Relaxed surfaces of SrPd4Te2 (P42/mnm)

Miller indices refer to the conventional cell with roughly a = 8.2 Å, c = 4.4 Å. A slab's termination, or an adsorbate's site, needn't be the most stable one. Unless it was free, the lattice is the bulk crystal's, which may come from another functional.

A (221) slab (40 Pd, 10 Sr and 20 Te atoms), relaxed in r2SCAN with the first 21 atoms held:
70
Lattice="11.4631 0 0 5.7316 10.4471 0 0 0 27.0847" pbc="T T F"
Pd 3.097 2.842 11.329
Pd 8.366 2.842 11.329
Pd 4.257 0.126 11.487
Pd 7.206 0.126 11.487
Te 5.732 2.273 12.197
Sr 11.463 7.303 12.492
Te 11.463 1.885 12.787
Pd 9.988 4.032 13.496
Pd 12.938 4.032 13.496
Pd 2.634 1.316 13.655
Pd 8.829 1.316 13.655
Pd 8.366 6.494 13.725
Pd 14.56 6.494 13.725
Sr 5.732 9.128 13.69
Te 8.951 9.128 13.69
Te 13.976 9.128 13.69
Pd 4.257 3.778 13.883
Pd 7.206 3.778 13.883
Te 5.732 5.924 14.593
Sr 5.732 0.507 14.888
Te 11.463 5.537 15.183
Te 5.732 5.436 7.668
Sr 5.732 10.378 7.835
Te 2.495 1.98 8.682
Te 8.968 1.98 8.682
Sr 5.732 2.06 8.907
Pd 4.259 7.284 8.946
Pd 7.204 7.284 8.946
Pd 3.542 4.554 9.017
Pd 7.921 4.554 9.017
Pd 8.741 9.759 9.111
Pd 14.185 9.759 9.111
Pd 9.965 7.071 9.445
Pd 12.961 7.071 9.445
Te 11.463 9.204 9.475
Sr 11.463 3.779 9.982
Te 5.732 8.808 10.5
Pd 1.463 0.554 10.999
Pd 10 0.554 10.999
Sr 5.732 5.516 11.252
Te 8.945 5.467 11.311
Te 13.982 5.467 11.311
Pd 8.259 8.173 11.379
Pd 14.668 8.173 11.379
Pd 10.031 7.714 15.848
Pd 12.896 7.714 15.848
Pd 8.824 5.019 16.045
Pd 14.102 5.019 16.045
Pd 8.047 10.091 15.961
Pd 14.879 10.091 15.961
Sr 11.463 2.21 16.097
Te 3.211 2.368 16.06
Te 8.252 2.368 16.06
Pd 4.241 7.318 16.289
Pd 7.222 7.318 16.289
Sr 5.732 4.11 17.439
Te 5.732 9.206 17.413
Pd 4.234 0.731 17.832
Pd 7.229 0.731 17.832
Te 11.463 9.044 17.868
Pd 8.76 8.564 18.199
Pd 14.166 8.564 18.199
Pd 2.1 3.374 18.288
Pd 9.363 3.374 18.288
Pd 1.472 0.691 18.381
Pd 9.991 0.691 18.381
Sr 11.463 5.823 18.515
Te 8.263 5.911 18.541
Te 14.663 5.911 18.541
Te 11.463 2.497 19.734

A (210) slab (48 Pd, 12 Sr and 24 Te atoms), relaxed in r2SCAN:
84
Lattice="8.7345 0 0 0 18.1248 0 0 0 26.2749" pbc="T T F"
Sr 2.184 16.128 7.815
Te 4.374 10.314 8.293
Te 8.727 10.314 8.293
Te 2.184 1.206 8.376
Pd 2.184 8.841 8.516
Pd 6.551 8.82 8.542
Te 6.551 1.032 8.611
Pd 0.014 13.164 8.773
Pd 4.353 13.164 8.773
Pd 2.184 11.483 9.289
Pd 6.551 11.465 9.348
Sr 4.389 3.593 9.412
Sr 8.713 3.593 9.412
Pd 0.014 7.517 9.4
Pd 4.353 7.517 9.4
Pd 0.093 0.325 9.784
Pd 4.274 0.325 9.784
Te 2.184 6.107 9.893
Te 6.551 6.127 9.908
Te 4.414 15.501 9.969
Te 8.688 15.501 9.969
Pd 2.184 13.985 10.388
Pd 6.551 13.975 10.458
Pd 6.551 16.963 10.73
Pd 2.184 16.842 10.898
Pd 0.039 11.784 11.07
Pd 4.329 11.784 11.07
Pd 2.184 1.547 11.318
Pd 6.551 1.602 11.313
Sr 6.551 9.033 11.488
Sr 2.184 9.05 11.468
Pd 4.429 6.056 11.847
Pd 8.673 6.056 11.847
Pd 2.184 4.34 12.231
Pd 6.551 4.275 12.431
Te 0.02 2.774 12.485
Te 4.347 2.774 12.485
Pd 0.009 18.044 12.526
Pd 4.358 18.044 12.526
Te 6.551 12.072 12.559
Te 2.184 12.075 12.671
Sr 0 14.5 13.137
Sr 4.367 14.5 13.137
Te 6.551 16.925 13.604
Pd 4.376 10.956 13.749
Pd 8.725 10.956 13.749
Te 2.184 16.927 13.716
Pd 2.184 6.6 13.844
Te 4.387 8.101 13.789
Te 8.715 8.101 13.789
Pd 6.551 6.535 14.044
Pd 0.062 4.818 14.428
Pd 4.306 4.818 14.428
Sr 2.184 1.842 14.787
Sr 6.551 1.825 14.807
Pd 2.184 9.273 14.962
Pd 6.551 9.328 14.957
Pd 4.406 17.216 15.205
Pd 8.696 17.216 15.205
Pd 6.551 12.158 15.376
Pd 2.184 12.037 15.545
Pd 2.184 15.025 15.817
Pd 6.551 15.015 15.887
Te 0.047 13.498 16.306
Te 4.321 13.498 16.306
Te 2.184 4.748 16.367
Te 6.551 4.768 16.382
Pd 4.46 10.55 16.491
Pd 8.641 10.55 16.491
Pd 4.381 3.357 16.874
Pd 8.72 3.357 16.874
Sr 0.022 7.282 16.863
Sr 4.345 7.282 16.863
Pd 2.184 17.534 16.927
Pd 6.551 17.517 16.986
Pd 4.382 15.835 17.502
Pd 8.72 15.835 17.502
Pd 2.184 2.055 17.733
Te 2.184 9.843 17.664
Pd 6.551 2.033 17.759
Te 6.551 9.669 17.899
Te 0.007 0.561 17.981
Te 4.36 0.561 17.981
Sr 6.551 12.872 18.459

A (110) slab (16 Pd, 4 Sr and 8 Te atoms), relaxed in r2SCAN with the first 11 atoms held:
28
Lattice="4.3672 0 0 0 11.4631 0 0 0 25.3885" pbc="T T F"
Pd 0 3.097 10.482
Pd 0 8.366 10.482
Sr 0 0 11.957
Te 2.184 2.513 11.957
Sr 2.184 5.732 11.957
Te 2.184 8.951 11.957
Pd 0 3.097 13.432
Pd 0 8.366 13.432
Te 0 5.732 14.47
Pd 2.184 1.475 14.591
Pd 2.184 9.988 14.591
Pd 0 2.687 7.936
Pd 0 8.777 7.936
Te 0 0 8.44
Te 0 5.732 8.409
Pd 2.184 4.279 9.036
Pd 2.184 7.184 9.036
Pd 2.184 1.44 9.306
Pd 2.184 10.023 9.306
Te 0 0 15.136
Pd 2.184 4.244 15.143
Pd 2.184 7.219 15.143
Pd 0 2.66 16.268
Pd 0 8.803 16.268
Sr 2.184 0 17.493
Sr 0 5.732 17.611
Te 2.184 3.184 17.824
Te 2.184 8.279 17.824

A (201) slab (32 Pd, 8 Sr and 16 Te atoms), relaxed in r2SCAN:
56
Lattice="8.1057 0 0 0 11.9161 0 0 0 27.0863" pbc="T T F"
Te 6.473 3.74 8.068
Pd 6.945 1.159 8.266
Te 2.034 9.53 8.308
Sr 7.916 6.8 8.369
Pd 7.562 9.941 8.476
Pd 1.189 0.057 9.182
Pd 0.779 2.834 9.219
Te 5.532 11.184 9.441
Pd 4.807 5.425 9.452
Pd 5.224 8.551 9.461
Sr 3.994 2.156 9.652
Te 2.207 5.027 9.733
Pd 2.706 7.613 10.226
Pd 3.148 10.35 10.602
Pd 6.995 4.196 10.727
Pd 7.413 1.221 10.97
Te 6.295 6.808 11.158
Sr 8.036 9.764 11.348
Te 1.896 0.582 11.625
Pd 1.324 3.197 11.902
Pd 0.854 6.032 11.879
Pd 5.232 11.705 12.088
Pd 4.831 8.817 12.307
Te 5.749 2.439 12.585
Sr 3.952 5.224 12.718
Te 2.245 8.076 12.883
Pd 7.339 4.432 13.518
Pd 2.952 10.669 13.452
Pd 3.286 1.703 13.569
Pd 7.005 7.381 13.634
Te 6.298 9.975 14.204
Sr 8.005 0.911 14.368
Te 1.696 3.696 14.501
Pd 0.778 9.234 14.779
Pd 1.18 6.346 14.998
Pd 4.907 0.103 15.208
Pd 5.377 2.937 15.184
Te 5.949 5.553 15.461
Sr 3.983 8.287 15.738
Te 2.242 11.242 15.928
Pd 3.36 4.914 16.116
Pd 2.942 1.938 16.36
Pd 7.201 7.701 16.484
Pd 6.759 10.438 16.861
Te 6.26 1.108 17.353
Sr 8.047 3.979 17.434
Pd 0.755 0.709 17.634
Te 1.479 6.867 17.645
Pd 1.171 9.499 17.626
Pd 4.832 3.3 17.867
Pd 5.242 6.078 17.904
Pd 3.509 8.11 18.611
Sr 3.863 11.251 18.717
Pd 2.892 4.975 18.82
Te 6.087 8.521 18.779
Te 2.42 2.395 19.018
